Relaxed surfaces of MgCd2ZnO4 (Imma)

Miller indices refer to the conventional cell with roughly a = 6.4 Å, b = 6.4 Å, c = 9.1 Å. A slab's termination, or an adsorbate's site, needn't be the most stable one. Unless it was free, the lattice is the bulk crystal's, which may come from another functional.

A (110) slab (12 Cd, 6 Mg, 24 O and 6 Zn atoms), relaxed in r2SCAN:
48
Lattice="6.341 0 0 -0.0099 6.341 0 0 0 25.7652" pbc="T T F"
Cd 3.169 0.003 7.211
Cd 3.198 3.142 7.188
O 1.598 4.621 7.213
O 5.01 4.877 7.209
O 1.417 1.5 7.313
Zn 6.303 0.096 7.399
O 4.822 1.684 7.358
Mg 0.039 3.169 7.396
O -0.005 3.061 9.445
O 6.336 0.161 9.476
Zn 1.619 1.594 9.516
Mg 4.731 1.614 9.537
Cd 1.605 4.774 9.518
Cd 4.741 4.772 9.504
O 3.194 0.14 9.595
O 3.183 3.056 9.589
O 1.728 1.601 11.684
O 4.645 1.594 11.677
Cd 0.012 0.022 11.77
Mg 3.185 0.021 11.763
Cd 0.01 3.195 11.762
Zn 3.18 3.195 11.76
O 1.711 4.795 11.85
O 4.632 4.784 11.83
O 3.179 3.329 13.935
O 3.164 6.25 13.915
Cd 1.603 1.615 13.995
Cd 4.772 1.613 14.003
Mg 1.599 4.784 14.003
Zn 4.766 4.784 14.005
O 0.028 3.321 14.089
O 0.017 6.238 14.082
Zn 0.034 0.006 16.249
Cd 3.195 0.015 16.247
Mg 0.009 3.235 16.228
O 1.48 4.775 16.17
O 4.905 4.781 16.177
O 1.465 1.632 16.289
O 4.905 1.628 16.32
Cd 3.192 3.22 16.261
Mg 4.797 1.584 18.369
Zn 1.529 1.666 18.366
O 6.279 3.144 18.407
O 0.127 0.209 18.452
O 3.347 0.023 18.552
O 3.087 2.951 18.557
Cd 1.617 4.799 18.554
Cd 4.82 4.766 18.577

A (001) slab (12 Cd, 6 Mg, 24 O and 6 Zn atoms), relaxed in r2SCAN with the first 16 atoms held:
48
Lattice="6.3266 0 0 0 6.3455 0 0 0 25.7622" pbc="T T F"
Cd 1.582 1.586 11.746
Cd 4.745 1.586 11.746
O 3.163 3.303 11.677
Mg 1.582 4.759 11.746
Mg 4.745 4.759 11.746
O 3.163 6.215 11.677
O 0 3.303 11.815
O 0 6.215 11.815
O 1.464 4.759 13.895
O 4.863 4.759 13.895
Zn 0 0 13.99
Cd 3.163 0 13.99
Zn 0 3.173 13.99
Cd 3.163 3.173 13.99
O 1.464 1.586 14.085
O 4.863 1.586 14.085
O 0 0.132 7.2
O 0 3.041 7.2
Cd 1.596 4.759 7.197
Cd 4.731 4.759 7.197
O 3.163 0.116 7.297
O 3.163 3.057 7.297
Mg 1.614 1.586 7.382
Mg 4.713 1.586 7.382
O 1.708 1.586 9.429
O 4.619 1.586 9.429
Cd 0 3.189 9.499
Zn 3.163 3.199 9.498
Cd 0 6.329 9.499
Zn 3.163 6.319 9.498
O 1.703 4.759 9.587
O 4.623 4.759 9.587
O 0 0.135 16.185
Mg 1.555 1.586 16.236
Mg 4.772 1.586 16.236
O 0 3.038 16.185
Cd 1.559 4.759 16.233
Cd 4.767 4.759 16.233
O 3.163 0.144 16.284
O 3.163 3.029 16.284
Zn 3.163 0.03 18.354
O 1.691 1.586 18.4
O 4.636 1.586 18.4
Zn 3.163 3.143 18.354
O 1.711 4.759 18.536
O 4.615 4.759 18.536
Cd 0 0.009 18.567
Cd 0 3.164 18.567
